Relaxed structures from a DFT study of interstitial Au at the extrinsic stacking fault on (111) in Si (Fd-3m)

They can include metastable forms, forms that only their symmetry keeps from distorting, and reference structures, such as a clean host or a free molecule. Many lattices were held, and may come from another functional. Learned potentials proposed many of the starting structures, and made any amorphous part.

A periodic cell with the fault and a point defect at one site (1 Au and 240 Si atoms, charge +1), relaxed in r2SCAN:
241
Lattice="11.54 -6.6626 0 0 13.3252 0 0 0 31.4439" pbc="T T T"
Au 2.904 1.68 1.154
Si 5.789 -3.337 2.34
Si 9.601 -3.324 2.348
Si 0.038 0.023 2.327
Si 7.746 0.028 2.33
Si 9.634 3.352 2.339
Si 0.004 6.683 2.34
Si 3.896 6.696 2.33
Si 7.719 6.668 2.339
Si 1.921 9.978 2.348
Si 3.935 -0.135 2.437
Si 5.803 3.351 2.365
Si 1.848 3.477 2.437
Si 9.641 -1.106 3.138
Si 7.724 2.239 3.139
Si 11.536 2.23 3.139
Si 5.8 5.57 3.14
Si 9.649 5.572 3.126
Si 3.861 8.904 3.137
Si 7.698 8.877 3.139
Si 11.518 -4.42 3.154
Si 5.892 -1.137 3.162
Si 1.961 5.673 3.162
Si 1.93 12.187 3.154
Si 3.931 2.268 3.297
Si 11.527 -4.436 5.506
Si 5.789 -1.113 5.512
Si 9.62 -1.107 5.493
Si 7.699 2.228 5.494
Si 11.537 2.222 5.495
Si 1.93 5.572 5.513
Si 5.779 5.555 5.495
Si 9.627 5.559 5.485
Si 3.851 8.886 5.493
Si 7.692 8.882 5.495
Si 1.921 12.201 5.506
Si 3.829 2.212 5.611
Si 3.856 -2.221 6.279
Si 7.708 -2.227 6.291
Si 1.891 1.093 6.302
Si 5.789 1.107 6.299
Si 9.618 1.111 6.282
Si 7.704 4.449 6.275
Si 11.536 4.438 6.287
Si 0.004 4.451 6.279
Si 3.852 4.461 6.299
Si 1.925 7.79 6.291
Si 5.771 7.774 6.282
Si 9.611 7.772 6.287
Si 9.616 -5.552 8.64
Si 3.853 -2.219 8.634
Si 7.702 -2.222 8.643
Si 9.619 1.111 8.636
Si 0.005 4.446 8.634
Si 7.7 4.446 8.631
Si 1.926 7.781 8.643
Si 5.772 7.775 8.636
Si 0 11.104 8.64
Si 1.917 1.107 8.652
Si 5.78 1.11 8.65
Si 3.851 4.451 8.65
Si 5.775 -3.33 9.418
Si 9.625 -3.331 9.42
Si 3.85 0.001 9.418
Si 7.702 -0.002 9.425
Si 1.926 3.334 9.418
Si 5.778 3.336 9.418
Si 9.618 3.331 9.419
Si 0.003 6.666 9.418
Si 3.849 6.672 9.425
Si 7.694 6.664 9.419
Si 11.535 6.66 9.427
Si 1.928 10.001 9.42
Si 5.772 -3.331 11.769
Si 9.621 -3.331 11.77
Si 3.848 0 11.77
Si 7.697 -0.001 11.774
Si 1.924 3.332 11.77
Si 5.774 3.333 11.769
Si 9.617 3.331 11.77
Si 0.002 6.664 11.769
Si 3.848 6.666 11.774
Si 7.694 6.663 11.77
Si 11.538 6.661 11.775
Si 1.926 9.997 11.77
Si 7.696 -4.441 12.552
Si 1.925 -1.109 12.555
Si 5.772 -1.11 12.554
Si 9.62 -1.111 12.555
Si 0.002 2.221 12.555
Si 3.849 2.222 12.551
Si 7.695 2.221 12.555
Si 1.924 5.553 12.554
Si 5.771 5.553 12.555
Si 9.615 5.551 12.556
Si 0.002 8.885 12.552
Si 3.849 8.886 12.555
Si 7.694 -4.441 14.924
Si 1.924 -1.11 14.926
Si 5.77 -1.111 14.925
Si 9.618 -1.111 14.926
Si 0.001 2.221 14.926
Si 3.848 2.221 14.923
Si 7.694 2.221 14.925
Si 1.924 5.552 14.925
Si 5.77 5.552 14.926
Si 9.616 5.552 14.927
Si 0.001 8.884 14.924
Si 3.847 8.884 14.926
Si 5.77 -3.332 15.709
Si 9.617 -3.332 15.709
Si 0 -0.001 15.709
Si 3.847 0 15.708
Si 7.694 0 15.708
Si 1.924 3.331 15.708
Si 5.77 3.331 15.708
Si 9.617 3.33 15.709
Si 0 6.663 15.709
Si 3.847 6.662 15.708
Si 7.693 6.663 15.709
Si 1.923 9.994 15.709
Si 5.77 -3.332 18.057
Si 9.617 -3.331 18.058
Si 0 0 18.058
Si 3.846 0 18.057
Si 7.693 0 18.057
Si 1.923 3.33 18.057
Si 5.77 3.331 18.057
Si 9.617 3.33 18.057
Si 0 6.663 18.057
Si 3.847 6.662 18.057
Si 7.693 6.663 18.057
Si 1.923 9.993 18.058
Si 9.616 -5.553 18.84
Si 3.847 -2.221 18.84
Si 7.692 -2.221 18.839
Si 1.923 1.11 18.842
Si 5.769 1.11 18.839
Si 9.616 1.11 18.841
Si 0 4.441 18.84
Si 3.846 4.441 18.839
Si 7.694 4.442 18.838
Si 1.923 7.772 18.839
Si 5.769 7.772 18.841
Si 0 11.104 18.84
Si 9.615 -5.552 21.211
Si 7.69 -2.221 21.21
Si 11.539 -2.221 21.211
Si 1.921 1.109 21.214
Si 5.768 1.111 21.21
Si 9.614 1.11 21.213
Si 3.846 4.44 21.21
Si 7.695 4.443 21.209
Si 1.922 7.77 21.21
Si 5.768 7.772 21.213
Si -0.001 11.103 21.211
Si 3.846 11.103 21.211
Si 9.613 -3.33 21.992
Si 3.846 -0.001 21.996
Si 7.69 0 21.995
Si 11.538 -0.001 21.997
Si 1.922 3.331 21.996
Si 5.772 3.332 21.991
Si 9.617 3.331 21.996
Si 3.845 6.659 21.995
Si 7.693 6.663 21.996
Si 11.537 6.661 21.997
Si 1.923 9.991 21.992
Si 5.769 9.993 21.997
Si 9.609 -3.328 24.341
Si 3.845 -0.002 24.348
Si 7.686 0.001 24.346
Si 11.536 0 24.348
Si 1.92 3.332 24.348
Si 5.775 3.335 24.34
Si 9.617 3.331 24.347
Si 3.843 6.657 24.346
Si 7.693 6.664 24.347
Si 11.533 6.659 24.348
Si 1.922 9.987 24.341
Si 5.767 9.991 24.348
Si 7.692 -4.442 25.13
Si 11.531 -4.44 25.117
Si 5.766 -1.114 25.132
Si 9.609 -1.108 25.123
Si 3.853 2.225 25.115
Si 7.694 2.222 25.126
Si 11.539 2.22 25.13
Si 9.611 5.549 25.135
Si 1.918 5.551 25.131
Si 5.771 5.554 25.126
Si 3.845 8.876 25.124
Si 1.919 12.207 25.117
Si 7.694 -4.44 27.484
Si 11.523 -4.436 27.467
Si 5.767 -1.117 27.487
Si 9.603 -1.102 27.475
Si 3.879 2.241 27.465
Si 7.7 2.224 27.479
Si 9.607 5.548 27.491
Si 1.915 5.555 27.487
Si 5.775 5.558 27.479
Si 0.001 8.885 27.484
Si 3.846 8.869 27.475
Si 1.919 12.199 27.468
Si 1.942 1.122 28.16
Si 7.691 -2.222 28.272
Si 11.521 -2.216 28.253
Si 5.785 1.107 28.259
Si 9.619 1.115 28.27
Si 7.684 4.437 28.281
Si 11.533 4.442 28.271
Si 3.85 4.458 28.259
Si 1.92 7.773 28.272
Si 5.774 7.775 28.27
Si 9.612 7.768 28.271
Si 3.841 11.087 28.253
Si 1.844 1.064 30.474
Si 7.671 -2.222 30.628
Si 11.416 -2.19 30.603
Si 5.794 1.09 30.61
Si 9.614 1.12 30.626
Si 7.663 4.425 30.64
Si 11.511 4.427 30.626
Si 3.84 4.475 30.61
Si 1.91 7.756 30.628
Si 5.776 7.767 30.626
Si 9.589 7.757 30.626
Si 3.811 10.984 30.604
Si 3.922 -0.145 31.328
Si 1.834 3.472 31.327
Si 9.564 -3.357 31.437
Si 7.711 -0.005 31.418
Si 11.523 0.009 31.427
Si 5.732 3.311 31.438
Si 9.593 3.329 31.427
Si 7.679 6.644 31.427
Si 11.51 6.646 31.402
Si 3.851 6.682 31.418
Si 1.875 9.963 31.437
Si 5.768 9.976 31.427

A periodic cell with the fault and a point defect at one site (1 Au and 240 Si atoms, charge +1), relaxed in r2SCAN:
241
Lattice="11.54 -6.6626 0 0 13.3252 0 0 0 31.4439" pbc="T T T"
Si 5.769 -3.331 2.344
Si 9.616 -3.332 2.344
Si 3.845 -0.001 2.344
Si 7.693 -0.001 2.344
Si 1.922 3.33 2.344
Si 5.769 3.33 2.344
Si 9.615 3.33 2.344
Si -0.001 6.661 2.344
Si 3.845 6.662 2.344
Si 7.691 6.661 2.344
Si 11.538 6.661 2.344
Si 1.922 9.994 2.344
Si 7.692 -4.442 3.124
Si 1.922 -1.111 3.125
Si 5.769 -1.111 3.125
Si 9.616 -1.111 3.125
Si -0.001 2.22 3.125
Si 3.846 2.22 3.125
Si 7.692 2.22 3.125
Si 1.923 5.551 3.125
Si 5.768 5.551 3.125
Si 9.615 5.551 3.125
Si -0.001 8.883 3.124
Si 3.846 8.883 3.125
Si 1.922 -1.111 5.479
Si 5.769 -1.111 5.479
Si 9.616 -1.111 5.478
Si -0.001 2.22 5.479
Si 3.845 2.22 5.479
Si 7.692 2.22 5.479
Si 11.539 2.22 5.477
Si 1.922 5.551 5.478
Si 5.769 5.551 5.479
Si 9.615 5.551 5.478
Si 3.845 8.883 5.478
Si 7.692 8.883 5.477
Si 9.615 -5.553 6.258
Si 7.692 -2.222 6.258
Si 1.922 1.11 6.26
Si 5.769 1.11 6.26
Si 9.616 1.11 6.258
Si -0.001 4.441 6.26
Si 3.845 4.441 6.26
Si 7.692 4.441 6.26
Si 1.922 7.772 6.258
Si 5.769 7.772 6.258
Si -0.001 11.103 6.258
Si 3.846 11.104 6.26
Si 9.615 -5.552 8.612
Si 7.692 -2.222 8.611
Si 11.538 -2.221 8.613
Si 1.922 1.11 8.614
Si 5.769 1.11 8.614
Si 9.616 1.111 8.612
Si 3.846 4.441 8.614
Si 7.693 4.442 8.613
Si 1.922 7.773 8.611
Si 5.77 7.773 8.612
Si -0.001 11.104 8.611
Si 3.846 11.103 8.613
Si 9.615 -3.331 9.393
Si 3.846 -0.001 9.394
Si 7.693 -0.001 9.392
Si 11.539 0 9.393
Si 1.922 3.331 9.394
Si 5.77 3.331 9.394
Si 9.617 3.331 9.393
Si 3.846 6.663 9.392
Si 7.693 6.663 9.393
Si 11.538 6.662 9.392
Si 1.922 9.993 9.393
Si 5.769 9.993 9.393
Si 5.771 -3.333 11.745
Si 9.614 -3.332 11.745
Si 3.846 -0.002 11.746
Si 7.695 -0.002 11.743
Si 1.921 3.332 11.746
Si 5.771 3.332 11.746
Si 9.618 3.331 11.745
Si -0.001 6.664 11.745
Si 3.846 6.666 11.743
Si 7.693 6.664 11.745
Si 11.537 6.661 11.743
Si 1.922 9.993 11.745
Si 7.693 -4.442 12.534
Si 11.536 -4.444 12.527
Si 5.773 -1.112 12.527
Si 9.618 -1.111 12.531
Si 3.846 2.221 12.525
Si 7.696 2.219 12.527
Si 1.923 5.556 12.527
Si 5.769 5.556 12.527
Si 9.614 5.551 12.532
Si 0 8.884 12.534
Si 3.846 8.886 12.531
Si 1.919 12.213 12.527
Si 7.693 -4.441 14.908
Si 11.532 -4.443 14.898
Si 5.776 -1.116 14.898
Si 9.622 -1.112 14.905
Si 3.847 2.222 14.895
Si 7.702 2.22 14.898
Si 1.921 5.561 14.898
Si 5.773 5.561 14.898
Si 9.612 5.55 14.905
Si 0 8.884 14.908
Si 3.847 8.89 14.905
Si 1.918 12.21 14.898
Si 5.771 -3.332 15.696
Si 9.615 -3.331 15.696
Si 3.847 -0.006 15.66
Si 7.696 -0.001 15.686
Si 1.917 3.336 15.659
Si 5.776 3.335 15.659
Si 9.618 3.331 15.696
Si 0 6.665 15.696
Si 3.847 6.667 15.686
Si 7.694 6.664 15.696
Si 11.537 6.662 15.686
Si 1.922 9.994 15.696
Si 5.772 -3.324 18.047
Si 9.621 -3.335 18.047
Si 3.848 -0.031 18.002
Si 7.749 -0.029 18.036
Si 5.799 3.349 18.002
Si 9.614 3.328 18.047
Si 1.896 3.35 18.002
Si 11.489 6.634 18.037
Si 0.007 6.662 18.047
Si 3.848 6.727 18.036
Si 7.689 6.663 18.047
Si 1.922 10.001 18.047
Si 7.7 -2.234 18.846
Si 11.534 -2.217 18.845
Si 1.882 1.088 18.787
Si 5.816 1.085 18.786
Si 9.634 1.114 18.846
Si 7.7 4.446 18.845
Si 11.535 4.429 18.846
Si 3.847 4.495 18.786
Si 1.915 7.786 18.846
Si 5.781 7.787 18.846
Si 9.602 7.776 18.846
Si 3.847 11.099 18.845
Au 3.852 2.225 20.03
Si 7.7 -2.234 21.22
Si 11.535 -2.217 21.221
Si 9.634 1.114 21.219
Si 7.7 4.446 21.221
Si 11.535 4.429 21.219
Si 1.915 7.787 21.22
Si 5.781 7.787 21.219
Si 9.603 7.776 21.22
Si 3.847 11.1 21.221
Si 1.883 1.088 21.279
Si 5.815 1.086 21.279
Si 3.847 4.495 21.28
Si 5.773 -3.324 22.02
Si 9.621 -3.335 22.02
Si 7.748 -0.029 22.03
Si 9.615 3.328 22.02
Si 11.49 6.634 22.029
Si 0.008 6.663 22.02
Si 3.849 6.726 22.03
Si 7.689 6.663 22.02
Si 1.923 10.001 22.02
Si 3.849 -0.03 22.065
Si 5.799 3.349 22.064
Si 1.897 3.35 22.065
Si 5.771 -3.331 24.374
Si 9.616 -3.331 24.373
Si 3.847 -0.006 24.41
Si 7.697 -0.001 24.383
Si 1.918 3.335 24.41
Si 5.776 3.335 24.41
Si 9.619 3.331 24.373
Si 0 6.664 24.374
Si 3.847 6.667 24.383
Si 7.694 6.664 24.373
Si 11.538 6.662 24.382
Si 1.923 9.994 24.373
Si 7.694 -4.441 25.158
Si 11.532 -4.443 25.168
Si 5.777 -1.115 25.168
Si 9.622 -1.112 25.161
Si 3.847 2.222 25.171
Si 7.702 2.22 25.168
Si 1.922 5.561 25.168
Si 5.773 5.561 25.168
Si 9.613 5.55 25.16
Si 0.001 8.884 25.158
Si 3.847 8.89 25.161
Si 1.919 12.21 25.168
Si 7.693 -4.442 27.513
Si 11.536 -4.444 27.521
Si 5.774 -1.112 27.521
Si 9.618 -1.111 27.516
Si 3.846 2.221 27.523
Si 7.697 2.218 27.52
Si 1.923 5.556 27.521
Si 5.769 5.556 27.521
Si 9.616 5.552 27.515
Si 0 8.884 27.513
Si 3.846 8.885 27.516
Si 1.919 12.213 27.521
Si 3.847 -2.22 28.298
Si 7.696 -2.223 28.3
Si 1.922 1.11 28.3
Si 5.772 1.11 28.3
Si 9.62 1.109 28.3
Si 0.001 4.441 28.298
Si 3.847 4.444 28.3
Si 7.693 4.441 28.298
Si 11.537 4.44 28.3
Si 1.923 7.777 28.3
Si 5.77 7.776 28.3
Si 9.613 7.772 28.3
Si 3.846 -2.221 30.652
Si 7.694 -2.222 30.654
Si 1.922 1.109 30.654
Si 5.77 1.109 30.654
Si 9.617 1.109 30.654
Si 0 4.441 30.652
Si 3.846 4.442 30.654
Si 7.692 4.441 30.652
Si 11.537 4.44 30.654
Si 1.923 7.774 30.654
Si 5.769 7.774 30.654
Si 9.614 7.771 30.654
Si 5.77 -3.33 31.435
Si 9.617 -3.333 31.435
Si 3.846 0 31.434
Si 7.694 -0.001 31.435
Si 1.923 3.331 31.434
Si 5.769 3.331 31.434
Si 9.615 3.33 31.435
Si 0.001 6.662 31.435
Si 3.846 6.663 31.434
Si 7.692 6.662 31.435
Si 11.538 6.662 31.434
Si 1.923 9.995 31.435

A periodic cell with the fault and a point defect at one site (1 Au and 240 Si atoms, charge +1), relaxed in r2SCAN:
241
Lattice="11.54 -6.6626 0 0 13.3252 0 0 0 31.4439" pbc="T T T"
Si 9.614 -3.332 2.344
Si 3.844 -0.001 2.346
Si 7.69 -0.002 2.345
Si 11.538 -0.002 2.347
Si 1.92 3.33 2.346
Si 5.767 3.33 2.344
Si 9.613 3.329 2.346
Si 3.843 6.661 2.345
Si 7.689 6.661 2.346
Si 11.535 6.66 2.348
Si 1.921 9.993 2.344
Si 5.767 9.994 2.347
Si 11.537 -4.443 3.125
Si 5.767 -1.111 3.127
Si 9.614 -1.112 3.125
Si 3.844 2.22 3.125
Si 7.69 2.219 3.126
Si 11.537 2.219 3.124
Si 1.921 5.55 3.127
Si 5.766 5.55 3.126
Si 9.612 5.55 3.127
Si 3.844 8.882 3.125
Si 7.69 8.882 3.124
Si 1.92 12.213 3.125
Si 11.537 -4.443 5.477
Si 5.766 -1.111 5.479
Si 9.613 -1.111 5.477
Si 3.844 2.22 5.477
Si 7.69 2.219 5.478
Si 11.537 2.219 5.476
Si 1.92 5.55 5.479
Si 5.767 5.551 5.478
Si 9.613 5.55 5.478
Si 3.844 8.881 5.477
Si 7.69 8.882 5.476
Si 1.921 12.213 5.477
Si 7.69 -2.223 6.256
Si 11.536 -2.222 6.257
Si 1.921 1.109 6.257
Si 5.767 1.11 6.259
Si 9.614 1.109 6.257
Si 3.844 4.44 6.259
Si 7.69 4.44 6.259
Si 11.538 4.44 6.255
Si 1.92 7.772 6.256
Si 5.767 7.772 6.257
Si 9.614 7.772 6.255
Si 3.844 11.102 6.257
Si 7.689 -2.224 8.607
Si 11.534 -2.221 8.609
Si 1.92 1.109 8.61
Si 5.767 1.108 8.611
Si 9.614 1.109 8.61
Si 3.843 4.441 8.611
Si 7.69 4.44 8.611
Si 11.538 4.44 8.606
Si 1.919 7.772 8.607
Si 5.767 7.772 8.61
Si 9.614 7.773 8.606
Si 3.843 11.1 8.609
Si 9.612 -3.332 9.389
Si 3.844 -0.005 9.387
Si 7.691 -0.004 9.386
Si 11.537 -0.001 9.391
Si 1.918 3.332 9.387
Si 5.767 3.33 9.391
Si 9.616 3.331 9.388
Si 3.842 6.663 9.386
Si 7.693 6.663 9.388
Si 11.536 6.661 9.385
Si 1.92 9.991 9.389
Si 5.767 9.993 9.391
Si 9.61 -3.333 11.74
Si 3.843 -0.009 11.737
Si 7.694 -0.007 11.736
Si 11.538 -0.001 11.743
Si 1.913 3.333 11.737
Si 5.767 3.33 11.743
Si 9.619 3.332 11.738
Si 3.841 6.667 11.736
Si 7.695 6.665 11.738
Si 11.534 6.659 11.735
Si 1.918 9.99 11.74
Si 5.768 9.993 11.743
Si 11.532 -4.446 12.518
Si 5.771 -1.111 12.528
Si 9.617 -1.114 12.527
Si 3.835 2.214 12.507
Si 7.7 2.215 12.51
Si 11.537 2.219 12.531
Si 1.923 5.554 12.527
Si 5.767 5.561 12.511
Si 9.614 5.551 12.529
Si 3.844 8.887 12.527
Si 7.69 8.883 12.531
Si 1.915 12.21 12.518
Si 11.522 -4.45 14.886
Si 5.772 -1.115 14.901
Si 9.62 -1.118 14.9
Si 3.807 2.198 14.875
Si 7.711 2.208 14.878
Si 11.536 2.219 14.905
Si 1.92 5.557 14.901
Si 5.768 5.574 14.88
Si 9.619 5.554 14.903
Si 3.842 8.891 14.9
Si 7.689 8.881 14.905
Si 1.908 12.204 14.887
Si 5.753 3.321 15.547
Si 9.611 -3.336 15.693
Si 0.001 0.001 15.694
Si 3.832 -0.021 15.663
Si 7.699 -0.005 15.686
Si 11.537 -0.001 15.693
Si 1.896 3.33 15.662
Si 9.616 3.336 15.692
Si 3.845 6.671 15.687
Si 7.697 6.66 15.692
Si 1.916 9.992 15.693
Si 5.768 9.993 15.693
Si 5.842 3.372 17.848
Si 5.776 -3.314 18.045
Si 9.618 -3.34 18.045
Si 0.018 0.011 18.048
Si 3.826 -0.039 18.006
Si 7.785 -0.027 18.041
Si 1.878 3.333 18.004
Si 9.636 3.347 18.045
Si 0.017 6.66 18.045
Si 7.717 6.672 18.045
Si 3.868 6.758 18.041
Si 1.916 10.001 18.045
Si 5.804 0.988 18.71
Si 3.759 4.533 18.701
Si 9.636 -5.55 18.845
Si 7.708 -2.234 18.846
Si 11.524 -2.219 18.844
Si 1.946 1.124 18.841
Si 9.659 1.133 18.848
Si 7.71 4.452 18.827
Si 1.918 7.794 18.847
Si 5.811 7.799 18.848
Si 0.011 11.122 18.845
Si 3.84 11.09 18.844
Au 4.914 2.845 20.035
Si 9.637 -5.55 21.221
Si 7.709 -2.234 21.219
Si 11.524 -2.218 21.221
Si 1.946 1.124 21.224
Si 9.659 1.134 21.218
Si 7.71 4.452 21.24
Si 1.919 7.794 21.219
Si 5.811 7.799 21.217
Si 0.011 11.122 21.221
Si 3.84 11.09 21.221
Si 5.805 0.988 21.357
Si 3.759 4.534 21.368
Si 5.776 -3.314 22.021
Si 9.619 -3.34 22.022
Si 0.018 0.011 22.018
Si 7.786 -0.028 22.026
Si 9.636 3.347 22.022
Si 0.017 6.66 22.021
Si 7.717 6.672 22.022
Si 3.868 6.759 22.025
Si 1.916 10.001 22.023
Si 3.826 -0.039 22.06
Si 1.877 3.333 22.062
Si 5.842 3.372 22.221
Si 9.612 -3.336 24.377
Si 0.001 0.001 24.374
Si 3.832 -0.021 24.405
Si 7.7 -0.005 24.383
Si 11.538 0 24.375
Si 1.897 3.329 24.407
Si 9.616 3.336 24.377
Si 3.845 6.672 24.382
Si 7.697 6.66 24.377
Si 1.917 9.993 24.377
Si 5.768 9.992 24.375
Si 5.753 3.321 24.526
Si 11.523 -4.45 25.18
Si 5.772 -1.115 25.163
Si 9.621 -1.117 25.166
Si 3.807 2.198 25.193
Si 7.712 2.208 25.189
Si 11.536 2.219 25.161
Si 1.92 5.557 25.163
Si 5.768 5.574 25.187
Si 9.619 5.554 25.162
Si 3.843 8.891 25.166
Si 7.689 8.881 25.161
Si 1.908 12.205 25.179
Si 11.531 -4.446 27.53
Si 5.772 -1.112 27.518
Si 9.617 -1.113 27.52
Si 3.834 2.214 27.541
Si 7.701 2.214 27.538
Si 11.537 2.219 27.517
Si 1.922 5.555 27.518
Si 5.768 5.563 27.537
Si 9.616 5.552 27.517
Si 3.844 8.886 27.52
Si 7.69 8.882 27.517
Si 1.915 12.21 27.529
Si 3.845 -2.219 28.301
Si 7.693 -2.223 28.301
Si 1.911 1.104 28.315
Si 5.768 1.107 28.304
Si 9.623 1.104 28.312
Si 0 4.44 28.301
Si 3.842 4.442 28.304
Si 7.694 4.442 28.302
Si 11.533 4.437 28.306
Si 1.921 7.775 28.301
Si 5.767 7.782 28.311
Si 9.609 7.77 28.306
Si 7.691 -2.223 30.654
Si 11.538 -2.222 30.655
Si 1.916 1.107 30.665
Si 5.767 1.108 30.657
Si 9.617 1.106 30.662
Si 3.843 4.441 30.657
Si 7.691 4.441 30.655
Si 11.535 4.438 30.658
Si 1.921 7.773 30.654
Si 5.766 7.776 30.662
Si 9.611 7.771 30.658
Si 3.845 11.104 30.655
Si 5.768 -3.329 31.439
Si 9.614 -3.333 31.436
Si 3.844 -0.002 31.438
Si 7.691 -0.002 31.437
Si 1.92 3.33 31.438
Si 5.767 3.33 31.435
Si 9.613 3.329 31.439
Si 0 6.66 31.439
Si 3.843 6.662 31.437
Si 7.689 6.661 31.439
Si 11.533 6.659 31.44
Si 1.921 9.993 31.436
